Relaxed structures from a DFT study of these cases:
- a Ga vacancy with added H near the interface of amorphous Al2O3 on amorphous InGa3Zn2O8
- a Ga vacancy near the interface of amorphous Al2O3 on amorphous InGa3Zn2O8

They can include metastable forms and reference structures, such as a clean host or a free molecule. Learned potentials proposed many of the starting structures, and made any amorphous part.

A periodic cell (Al52Ga29In10O158Zn20, net moment 1 μB), relaxed in r2SCAN:
269
Lattice="11 0 0 0 11 0 0 0 25.3497" pbc="T T T"
Ga 8.376 3.845 0.177
O 7.842 9.36 0.244
O 0.304 9.875 0.277
In 2.556 3.881 0.439
Zn 7.523 0.336 0.7
Zn 3.634 0.611 0.697
O 5.628 7.172 0.765
Ga 9.587 9.07 0.893
Ga 5.569 5.238 1.049
O 8.943 5.396 1.126
Ga 3.469 7.32 1.069
O 5.814 3.209 1.231
O 3.704 5.442 1.198
In 10.971 6.163 1.217
O 1.523 7.688 1.213
O 9.042 2.715 1.511
Zn 10.988 2.835 1.62
O 0.404 0.953 1.739
O 3.017 2.246 1.688
O 3.327 10.023 1.759
Zn 1.461 9.64 1.899
O 8.979 10.517 2.117
O 6.288 0.386 2.237
O 0.755 4.446 2.306
O 9.836 7.763 2.286
Ga 6.026 2.136 2.666
Zn 8.248 6.345 2.683
O 5.972 5.516 2.933
O 3.921 7.734 2.907
Ga 10.305 0.332 3.093
Zn 8.81 3.527 3.174
O 7.276 7.896 3.258
In 7.269 9.939 3.417
Ga 2.817 1.974 3.473
Ga 3.84 9.752 3.505
Ga 5.608 7.29 3.616
O 0.37 9.785 3.587
O 4.628 2.586 3.898
O 0.905 6.707 3.9
Ga 10.646 8.036 3.937
O 7.276 2.527 3.988
Zn 4.699 4.628 4.024
O 2.908 0.294 4.148
Ga 1.165 4.797 4.067
O 8.854 5.133 4.139
O 9.927 1.773 4.221
O 5.428 9.534 4.405
O 1.655 2.876 4.544
Zn 2.729 7.09 4.477
O 2.986 5.153 4.686
O 8.571 10.605 4.923
Zn 1.599 10.316 5.117
Ga 8.234 1.429 5.201
O 2.954 8.869 5.164
O 5.128 7.082 5.45
Ga 5.439 2.441 5.6
O 9.903 7.915 5.59
Zn 10.775 2.709 5.731
O 5.907 4.256 5.822
O 0.351 4.62 5.782
In 7.954 4.703 5.932
O 6.556 1.065 6.058
Ga 4.625 8.787 6.14
O 8.744 2.73 6.51
In 2.323 3.865 6.516
Zn 10.56 6.238 6.586
In 8.956 9.438 6.636
O 0.432 10.29 6.592
O 3.932 2.406 6.661
Zn 4.89 5.742 6.84
O 4.546 10.4 7.107
O 6.93 9.023 7.188
O 0.908 2.344 7.352
O 8.889 5.704 7.418
O 1.122 7.056 7.386
Ga 6.362 10.783 7.471
O 3.312 5.143 7.733
Ga 0.722 8.76 7.666
Zn 1.46 0.478 7.753
O 8.532 0.125 8.014
O 4.145 8.029 8.046
Ga 4.353 1.781 8.314
In 7.982 2.195 8.525
O 5.909 5.936 8.493
O 10.005 8.937 8.473
O 6.073 1.212 8.674
Zn 2.63 6.701 8.662
O 1.9 9.534 8.797
Ga 3.793 9.778 8.829
O 3.067 0.678 8.927
In 6.188 7.932 8.947
Ga 0.27 2.631 9.094
Zn 8.679 5.127 9.266
O 9.608 3.19 9.486
O 0.113 0.766 9.55
O 4.349 3.108 9.562
O 7.166 3.846 9.565
Ga 5.484 4.566 9.615
O 1.486 3.831 9.734
O 5.516 9.801 9.698
Ga 9.483 10.805 9.671
O 7.857 7.429 10.047
Ga 9.626 7.895 9.956
O 10.129 6.173 10.177
Zn 1.686 10.855 10.36
O 8.199 0.952 10.517
O 1.948 6.938 10.518
Zn 6.261 0.355 10.659
Ga 2.907 3.082 10.668
O 4.395 5.362 10.968
O 9.936 9.473 10.992
In 0.745 5.316 11.148
O 3.011 9.72 11.197
O 2.211 1.571 11.408
In 9.073 2.601 11.649
O 3.422 4.521 11.742
Zn 7.925 6.514 11.827
Ga 2.405 8.115 11.867
O 5.132 1.236 11.989
O 10.931 3.498 12.063
O 8.362 4.722 12.107
O 6.156 7.166 12.325
Zn 3.587 0.164 12.412
Ga 0.966 1.509 12.803
O 10.168 1.057 12.892
Zn 4.848 5.778 12.913
Ga 10.02 9.165 12.867
O 8.576 7.979 13.004
O 0.746 8.31 12.966
O 3.608 7.433 13.088
Ga 5.924 2.312 13.245
O 7.791 2.373 13.347
O 0.678 5.626 13.255
O 1.905 0.01 13.45
O 5.966 4.155 13.435
Ga 6.793 8.436 13.539
O 6.581 10.217 13.643
Al 7.857 4.222 13.75
Al 0.157 4.057 13.854
O 1.353 2.757 14.021
Al 0.77 7.049 14.241
O 9.854 10.01 14.508
O 9.525 3.965 14.567
Ga 9.598 0.889 14.697
O 7.593 5.716 14.762
Al 3.787 7.588 14.911
O 5.51 1.604 14.968
O 4.302 5.806 15.02
Al 6.471 0.074 15.148
O 5.888 7.725 15.072
O 3.465 9.405 15.074
Al 2.07 10.514 15.109
O 2.141 6.844 15.268
O 10.424 7.288 15.329
O 3.252 3.488 15.616
Al 5.965 5.858 15.606
Al 8.841 6.562 15.748
O 8.077 0.531 15.799
Al 1.623 2.583 15.801
O 0.807 4.321 15.826
Al 2.661 5.161 15.778
O 2.383 0.98 16.02
O 10.624 1.899 15.955
Al 10.11 8.983 16.01
Al 4.794 2.842 16.113
O 8.399 8.292 16.108
O 0.82 9.668 16.066
Al 9.928 3.615 16.363
O 5.931 4.194 16.424
O 5.854 9.962 16.395
Al 6.713 8.351 16.672
Al 4.199 9.495 16.699
O 9.093 5.229 16.918
O 8.221 2.924 16.979
O 4.134 7.765 16.961
O 6.801 6.465 17.145
Al 7.429 4.461 17.345
Al 8.089 1.26 17.441
O 4.474 2.005 17.613
O 2.68 5.378 17.55
O 3.065 10.275 17.682
O 1.683 2.614 17.762
Al 1.325 9.682 17.786
Al 2.84 1.106 17.89
Al 2.998 7.033 18.111
O 10.324 9.153 18.083
O 10.467 3.528 18.187
O 6.678 0.667 18.316
Al 1.325 4.396 18.303
O 1.547 8.018 18.258
O 9.489 0.833 18.444
O 6.955 8.639 18.413
Al 0.061 1.845 18.485
O 1.039 0.257 18.576
O 0.253 5.792 18.584
Al 9.592 5.116 18.928
Al 7.369 6.921 18.883
Al 10.887 7.494 18.948
O 7.631 4.845 19.063
O 9.117 6.933 19.06
Al 5.285 1.632 19.174
Al 9.58 10.277 19.326
Al 6.513 10.139 19.375
O 3.556 1.026 19.649
O 3.605 6.841 19.745
O 4.875 9.412 19.682
O 2.021 4.285 20.035
O 6.093 2.985 20.108
O 6.105 6.517 20.074
O 0.588 1.937 20.228
O 8.089 10.092 20.229
Al 1.101 0.197 20.469
Al 6.287 4.772 20.5
O 5.862 0.534 20.61
O 2.248 9.806 20.591
O 9.902 4.745 20.653
O 0.302 7.553 20.676
Al 5.034 7.883 20.653
Al 3.921 10.56 20.656
Al 3.07 5.539 20.788
O 10.565 10.349 20.76
Al 1.435 3.072 21.209
O 4.493 4.651 21.383
Al 6.681 1.9 21.461
Al 0.16 5.867 21.512
Al 1.857 8.19 21.522
O 6.362 8.605 21.669
O 1.916 6.278 21.897
O 3.702 8.201 21.898
Al 7.731 9.585 21.896
O 8.365 2.359 21.965
O 7.306 4.907 22.027
Al 9.002 4.247 22.13
O 2.799 2.474 22.238
O 1.12 0.432 22.277
O 0.534 4.006 22.37
O 4.051 10.969 22.476
Al 10.75 10.184 22.58
Al 4.236 3.431 22.651
O 9.223 9.059 22.716
O 5.729 2.494 22.839
O 9.89 6.045 22.752
O 7.229 0.087 22.884
Al 2.603 0.845 23.04
O 0.95 8.847 23.041
Al 8.547 1.355 23.447
Al 6.671 5.758 23.46
O 5.104 6.396 23.462
Al 9.336 7.472 23.538
Al 4.293 7.904 23.503
Al 5.497 10.801 23.533
O 10.052 0.471 23.877
O 9.37 3.764 23.918
Al 0.137 3.952 24.047
O 7.676 7.104 24.061
O 5.445 9.147 24.181
O 4.114 3.482 24.421
O 2.207 0.519 24.697
O 2.981 7.988 24.679
O 7.595 1.936 24.847
Al 5.773 2.626 24.765
O 6.699 4.563 24.833
Al 1.163 8.371 24.782
O 5.219 0.869 24.924
O 0.622 2.569 25.046
O 1 5.144 25
O 10.362 7.689 24.976
Al 6.642 8.176 25.07
Al 0.487 0.722 25.207

A periodic cell (Al52Ga29In10O158Zn20, charge +1), relaxed in r2SCAN:
269
Lattice="11 0 0 0 11 0 0 0 25.3497" pbc="T T T"
Ga 8.373 3.874 0.225
O 7.881 9.363 0.235
O 0.297 9.895 0.285
In 2.514 3.886 0.437
Zn 7.594 0.326 0.708
Zn 3.612 0.662 0.685
O 5.613 7.169 0.724
Ga 9.6 9.068 0.939
Ga 5.543 5.207 0.97
Ga 3.431 7.319 1.019
O 8.954 5.438 1.143
O 5.791 3.171 1.216
O 3.686 5.449 1.17
In 10.984 6.166 1.237
O 1.516 7.709 1.204
O 8.986 2.793 1.613
O 3.001 2.277 1.681
Zn 10.931 2.862 1.699
O 3.307 10.083 1.729
O 0.375 0.98 1.767
Zn 1.455 9.688 1.906
O 9.004 10.533 2.138
O 6.285 0.314 2.155
O 0.796 4.457 2.33
O 9.879 7.761 2.337
Ga 6.032 2.049 2.617
O 6.012 5.481 2.804
Zn 8.313 6.358 2.765
O 3.941 7.798 2.79
O 7.273 7.962 3.096
Ga 10.311 0.351 3.159
Zn 8.683 3.601 3.298
Ga 5.633 7.259 3.325
In 7.307 9.984 3.45
Ga 2.82 1.985 3.458
Ga 3.858 9.839 3.455
O 0.389 9.798 3.604
O 4.652 2.482 3.877
Zn 4.793 4.51 3.897
O 1 6.704 3.897
O 7.273 2.366 3.955
Ga 10.735 8.033 3.964
O 2.849 0.317 4.127
Ga 1.296 4.807 4.083
O 9.998 1.82 4.279
O 8.731 5.186 4.3
Zn 2.837 7.125 4.369
O 5.441 9.758 4.38
O 1.758 2.946 4.57
O 3.154 5.195 4.715
O 8.664 10.625 4.94
O 3.001 8.906 5.058
Zn 1.614 10.304 5.141
Ga 8.309 1.462 5.241
O 5.188 7.211 5.169
Ga 5.503 2.384 5.584
O 5.92 4.202 5.602
O 10.06 7.919 5.644
Zn 10.726 2.869 5.817
O 0.536 4.68 5.836
Ga 4.705 8.875 5.983
O 6.69 1.128 6.22
In 7.831 4.959 6.2
Zn 4.825 5.805 6.354
O 8.779 2.842 6.496
In 2.429 3.823 6.559
Zn 10.79 6.29 6.635
O 4.041 2.419 6.738
In 9.086 9.471 6.681
O 0.54 10.223 6.681
O 4.594 10.466 6.996
O 7.047 9.065 7.165
O 0.923 2.384 7.388
O 9.215 5.704 7.519
O 1.42 6.989 7.499
O 6.359 5.981 7.569
Ga 6.376 10.753 7.552
O 3.688 5.075 7.707
Zn 1.489 0.528 7.751
O 4.22 8.077 7.771
Ga 0.89 8.684 7.764
O 8.679 0.139 8.105
In 7.98 2.211 8.432
O 10.132 8.753 8.432
Ga 4.419 1.924 8.462
Ga 3.871 9.812 8.654
O 6.1 1.218 8.757
Zn 3.023 6.7 8.781
In 6.172 7.766 8.807
O 3.13 0.727 8.888
O 2.032 9.536 8.873
Ga 5.407 4.826 8.961
Ga 0.289 2.682 9.148
O 7.088 4.01 9.066
Zn 8.767 5.09 9.278
O 9.575 3.173 9.509
O 5.577 9.769 9.518
O 0.168 0.814 9.638
O 4.439 3.294 9.69
O 1.54 3.9 9.681
O 4.81 6.354 9.804
Ga 9.509 10.907 9.789
Ga 9.538 7.853 9.888
O 7.797 7.267 10.025
Zn 1.845 10.993 10.341
O 10.057 6.189 10.506
O 1.981 7.017 10.522
Zn 6.244 0.283 10.607
O 8.165 0.971 10.594
Ga 2.955 3.26 10.771
O 9.791 9.437 10.966
In 0.903 5.344 11.193
O 3.037 9.813 11.29
O 2.311 1.657 11.444
In 9.085 2.553 11.665
Zn 8.309 6.315 11.772
Ga 2.329 8.252 11.803
O 5.225 1.1 12.042
O 10.96 3.453 11.974
O 2.906 4.544 12.042
O 8.211 4.478 12.143
O 5.127 7.945 12.371
Zn 3.594 0.223 12.5
Ga 1.001 1.586 12.791
Ga 9.864 9.14 12.819
O 10.22 1.049 12.851
O 8.326 7.926 12.904
O 0.702 8.339 12.943
O 3.884 7.691 13.027
Zn 4.228 4.618 13.315
O 0.426 5.664 13.257
Ga 6.083 1.953 13.386
O 1.913 0.093 13.494
Ga 6.632 8.473 13.538
O 7.937 2.175 13.603
O 5.929 3.795 13.583
Al 0.011 4.037 13.681
Al 7.801 4.097 13.822
O 6.614 10.25 13.789
O 1.219 2.834 14.092
Al 0.69 7.069 14.21
O 9.717 10 14.428
Ga 9.452 0.95 14.617
O 9.51 4.003 14.601
O 7.519 5.657 14.737
O 4.276 5.737 14.968
Al 3.832 7.556 14.96
O 5.501 1.469 15.121
O 2.16 6.787 15.074
O 5.824 7.673 15.068
O 3.397 9.368 15.099
Al 2.013 10.516 15.124
O 10.363 7.305 15.309
Al 6.484 10.986 15.351
O 3.232 3.466 15.554
Al 5.93 5.806 15.609
Al 8.799 6.517 15.72
Al 1.523 2.554 15.842
Al 2.576 5.128 15.806
O 8.104 0.412 15.932
O 10.545 1.896 15.934
Al 10.001 9.011 15.947
O 0.716 9.684 16.046
O 2.331 0.972 16.052
Al 4.755 2.792 16.143
O 0.831 4.315 16.12
O 8.326 8.243 16.093
Al 9.888 3.589 16.392
O 5.873 4.165 16.455
O 5.786 9.856 16.495
Al 6.668 8.276 16.723
Al 4.115 9.455 16.734
O 9.033 5.211 16.919
O 4.067 7.708 16.93
O 8.163 2.897 16.973
O 6.732 6.43 17.157
Al 7.38 4.428 17.368
Al 8.075 1.248 17.503
O 2.687 5.383 17.553
O 4.4 1.999 17.654
O 2.974 10.238 17.695
O 1.626 2.563 17.808
Al 1.212 9.668 17.779
Al 2.775 1.077 17.925
Al 2.948 7.023 18.129
O 10.273 9.143 18.111
O 10.385 3.497 18.227
Al 1.253 4.383 18.186
O 1.488 7.995 18.224
O 6.628 0.646 18.323
O 9.45 0.844 18.529
O 6.934 8.585 18.455
O 0.977 0.23 18.611
Al 0.017 1.838 18.561
O 0.203 5.776 18.578
Al 7.334 6.871 18.918
Al 10.834 7.475 18.939
Al 9.555 5.081 18.96
O 7.59 4.826 19.079
O 9.082 6.9 19.089
Al 5.232 1.606 19.198
Al 6.48 10.112 19.381
Al 9.553 10.268 19.363
O 3.504 0.984 19.672
O 3.571 6.841 19.748
O 4.836 9.382 19.676
O 1.963 4.285 20.002
O 6.062 2.95 20.126
O 6.06 6.484 20.097
O 8.052 10.081 20.244
O 0.555 1.912 20.282
Al 1.075 0.168 20.497
Al 6.238 4.737 20.524
O 5.815 0.498 20.618
Al 4.991 7.851 20.648
O 2.217 9.768 20.603
O 9.864 4.724 20.683
O 0.277 7.517 20.672
Al 3.889 10.527 20.677
Al 3.029 5.509 20.754
O 10.538 10.317 20.794
Al 1.418 3.079 21.206
O 4.45 4.634 21.375
Al 6.657 1.854 21.48
Al 0.13 5.824 21.542
Al 1.832 8.184 21.543
O 6.335 8.601 21.65
O 1.893 6.281 21.871
O 3.688 8.191 21.904
Al 7.71 9.588 21.916
O 8.34 2.356 21.969
O 7.272 4.896 22.034
Al 8.95 4.212 22.144
O 2.778 2.47 22.238
O 1.108 0.399 22.295
O 0.537 4.023 22.383
O 4.017 10.947 22.488
Al 10.724 10.184 22.616
Al 4.212 3.424 22.662
O 9.194 9.062 22.738
O 5.709 2.49 22.842
O 9.876 6.048 22.777
O 7.2 0.108 22.866
O 0.913 8.824 23.046
Al 2.58 0.848 23.05
O 5.089 6.39 23.438
Al 8.538 1.372 23.463
Al 6.668 5.763 23.463
Al 4.296 7.915 23.508
Al 5.471 10.81 23.538
Al 9.33 7.478 23.566
O 10.034 0.483 23.889
O 9.337 3.762 23.93
Al 0.105 3.973 24.061
O 7.66 7.112 24.057
O 5.47 9.145 24.16
O 4.103 3.504 24.426
O 2.171 0.569 24.707
O 2.966 8.007 24.654
Al 5.76 2.609 24.769
O 6.696 4.567 24.833
Al 1.14 8.386 24.795
O 5.176 0.879 24.9
O 7.594 1.929 24.869
O 0.985 5.172 24.992
O 10.35 7.701 25.003
O 0.566 2.604 25.088
Al 6.663 8.195 25.089
Al 0.461 0.755 25.242

A periodic cell (Al52Ga29In10O158Zn20, charge +1), relaxed in r2SCAN:
269
Lattice="11 0 0 0 11 0 0 0 25.3497" pbc="T T T"
Ga 8.376 3.838 0.169
O 7.854 9.369 0.241
O 0.305 9.874 0.271
In 2.548 3.881 0.44
Zn 7.571 0.362 0.729
Zn 3.627 0.618 0.711
O 5.615 7.153 0.712
Ga 9.591 9.071 0.901
Ga 5.561 5.228 1.06
O 8.937 5.393 1.111
Ga 3.448 7.313 1.086
O 5.806 3.219 1.229
O 3.696 5.44 1.202
In 10.966 6.159 1.224
O 1.516 7.689 1.219
O 9.043 2.709 1.499
Zn 10.99 2.832 1.62
O 0.405 0.951 1.736
O 3.013 2.252 1.691
O 3.327 10.021 1.76
Zn 1.46 9.652 1.901
O 8.984 10.525 2.115
O 6.296 0.396 2.234
O 0.754 4.444 2.303
O 9.833 7.762 2.288
Ga 6.022 2.144 2.665
Zn 8.242 6.348 2.672
O 5.971 5.53 2.931
O 3.924 7.735 2.906
Ga 10.308 0.336 3.1
Zn 8.816 3.529 3.163
O 7.261 7.911 3.203
In 7.267 9.949 3.42
Ga 2.818 1.982 3.478
Ga 3.84 9.757 3.507
Ga 5.608 7.305 3.63
O 0.369 9.788 3.587
O 4.627 2.596 3.897
O 0.904 6.709 3.894
Ga 10.647 8.037 3.939
O 7.278 2.542 3.978
Zn 4.698 4.64 4.024
O 2.909 0.299 4.148
Ga 1.164 4.8 4.067
O 8.859 5.142 4.12
O 9.93 1.788 4.211
O 5.429 9.529 4.405
O 1.654 2.884 4.545
Zn 2.724 7.094 4.48
O 2.985 5.16 4.687
O 8.579 10.617 4.914
Zn 1.6 10.323 5.119
Ga 8.236 1.442 5.189
O 2.955 8.873 5.162
O 5.139 7.09 5.457
Ga 5.439 2.453 5.597
O 9.9 7.923 5.59
Zn 10.775 2.716 5.732
O 5.912 4.267 5.816
O 0.351 4.63 5.783
In 7.961 4.715 5.914
O 6.557 1.073 6.044
Ga 4.618 8.792 6.147
O 8.742 2.743 6.496
In 2.321 3.87 6.518
Zn 10.562 6.249 6.587
In 8.971 9.457 6.634
O 0.435 10.299 6.595
O 3.936 2.42 6.663
Zn 4.903 5.741 6.839
O 4.548 10.414 7.107
O 6.943 9.037 7.192
O 0.911 2.347 7.347
O 8.885 5.716 7.406
O 1.122 7.072 7.387
Ga 6.368 10.794 7.452
O 3.311 5.166 7.72
Ga 0.728 8.776 7.676
Zn 1.471 0.487 7.759
O 8.55 0.145 8.001
O 4.155 8.043 8.038
Ga 4.364 1.79 8.312
In 7.984 2.204 8.507
O 5.91 5.941 8.497
O 10.011 8.96 8.483
Zn 2.647 6.73 8.642
O 6.083 1.214 8.667
O 1.914 9.556 8.798
Ga 3.803 9.795 8.829
O 3.075 0.701 8.946
In 6.2 7.941 8.947
Ga 0.273 2.639 9.09
Zn 8.687 5.141 9.253
O 9.607 3.197 9.456
O 0.125 0.778 9.56
O 4.367 3.122 9.558
O 7.181 3.85 9.592
Ga 5.504 4.575 9.626
O 1.51 3.836 9.702
O 5.512 9.798 9.711
Ga 9.497 10.808 9.658
O 7.87 7.409 10.033
Ga 9.631 7.903 9.958
O 10.15 6.182 10.155
Zn 1.692 10.88 10.375
O 8.202 0.946 10.507
O 1.972 6.974 10.499
Zn 6.266 0.351 10.657
Ga 2.919 3.083 10.651
O 4.385 5.379 10.963
O 9.937 9.479 10.996
In 0.788 5.345 11.092
O 3.004 9.745 11.22
O 2.223 1.604 11.443
In 9.039 2.601 11.614
O 3.406 4.548 11.716
Zn 7.932 6.498 11.82
Ga 2.411 8.134 11.874
O 5.143 1.245 11.986
O 10.931 3.489 11.954
O 8.402 4.71 12.125
O 6.178 7.139 12.319
Zn 3.596 0.182 12.423
Ga 0.982 1.546 12.84
O 10.177 1.115 12.913
Zn 4.855 5.806 12.9
Ga 10.023 9.152 12.864
O 8.591 7.965 13.01
O 0.755 8.311 12.973
O 3.582 7.42 13.096
Ga 5.928 2.317 13.246
O 0.651 5.621 13.226
O 7.796 2.381 13.358
O 5.964 4.162 13.425
O 1.907 0.05 13.469
Ga 6.795 8.419 13.52
O 6.586 10.203 13.633
Al 0.047 4.048 13.661
Al 7.854 4.223 13.753
O 1.262 2.847 14.07
Al 0.774 7.032 14.231
O 9.867 10.013 14.499
O 9.553 3.994 14.583
Ga 9.6 0.894 14.701
O 7.595 5.701 14.777
Al 3.774 7.578 14.907
O 5.508 1.597 14.962
O 4.302 5.801 15.024
Al 6.478 0.068 15.133
O 5.891 7.717 15.065
O 3.446 9.4 15.065
Al 2.055 10.512 15.113
O 2.131 6.81 15.275
O 10.431 7.277 15.324
O 3.239 3.47 15.62
Al 5.963 5.853 15.605
Al 8.852 6.548 15.744
O 8.081 0.521 15.796
Al 1.59 2.583 15.842
Al 2.695 5.153 15.813
O 2.368 0.976 16.026
O 10.621 1.895 15.972
Al 10.107 8.974 15.993
Al 4.788 2.829 16.108
O 0.847 4.307 16.149
O 8.404 8.276 16.111
O 0.815 9.658 16.077
Al 9.95 3.613 16.387
O 5.924 4.183 16.42
O 5.855 9.961 16.384
Al 6.711 8.345 16.658
Al 4.197 9.503 16.675
O 9.094 5.227 16.935
O 8.219 2.918 16.967
O 4.137 7.777 16.953
O 6.79 6.457 17.15
Al 7.425 4.45 17.337
Al 8.095 1.254 17.436
O 4.472 1.991 17.61
O 2.743 5.388 17.581
O 3.067 10.266 17.687
O 1.676 2.555 17.814
Al 1.322 9.669 17.794
Al 2.84 1.096 17.9
Al 3.018 7.045 18.112
O 10.316 9.126 18.093
O 10.427 3.497 18.235
Al 1.29 4.388 18.155
O 6.681 0.663 18.315
O 1.549 8.006 18.275
O 6.952 8.635 18.404
O 9.48 0.811 18.457
Al 0.055 1.828 18.524
O 1.022 0.219 18.61
O 0.238 5.782 18.592
Al 9.577 5.083 18.942
Al 7.358 6.914 18.875
Al 10.874 7.484 18.931
O 7.618 4.832 19.061
O 9.11 6.917 19.086
Al 5.285 1.626 19.167
Al 9.579 10.255 19.332
Al 6.519 10.139 19.358
O 3.562 1.014 19.652
O 4.892 9.396 19.715
O 3.62 6.856 19.751
O 1.989 4.285 19.991
O 6.083 2.975 20.111
O 6.109 6.515 20.084
O 8.081 10.063 20.238
O 0.568 1.904 20.267
Al 1.095 0.168 20.488
Al 6.284 4.761 20.491
O 5.859 0.52 20.607
O 2.265 9.789 20.606
O 9.878 4.726 20.671
Al 3.059 5.51 20.724
O 0.295 7.521 20.675
Al 5.016 7.854 20.662
Al 3.937 10.568 20.669
O 10.564 10.3 20.774
Al 1.44 3.073 21.18
O 4.474 4.645 21.369
Al 6.668 1.887 21.462
Al 0.15 5.811 21.53
Al 1.867 8.198 21.536
O 6.359 8.587 21.688
O 1.915 6.292 21.835
O 3.705 8.187 21.922
Al 7.733 9.588 21.915
O 8.351 2.349 21.959
O 7.291 4.897 22.026
Al 8.964 4.207 22.128
O 2.792 2.459 22.223
O 1.12 0.393 22.294
O 0.575 4.034 22.361
O 4.052 10.963 22.486
Al 4.223 3.423 22.643
Al 10.744 10.171 22.602
O 9.217 9.051 22.73
O 5.716 2.487 22.836
O 9.895 6.038 22.765
O 7.222 0.088 22.883
Al 2.599 0.84 23.045
O 0.942 8.817 23.043
O 5.105 6.399 23.425
Al 8.545 1.357 23.452
Al 6.678 5.753 23.462
Al 4.296 7.914 23.531
Al 9.34 7.465 23.55
Al 5.494 10.819 23.552
O 10.045 0.469 23.879
O 9.373 3.742 23.899
Al 0.14 3.957 24.037
O 7.673 7.106 24.056
O 5.464 9.149 24.172
O 4.105 3.496 24.412
O 2.207 0.522 24.703
O 2.979 7.984 24.69
O 7.587 1.939 24.844
Al 5.762 2.634 24.765
O 6.695 4.557 24.822
Al 1.158 8.364 24.794
O 5.202 0.884 24.93
O 0.621 2.573 25.037
O 0.997 5.151 24.994
O 10.361 7.685 24.986
Al 6.661 8.186 25.078
Al 0.488 0.724 25.209
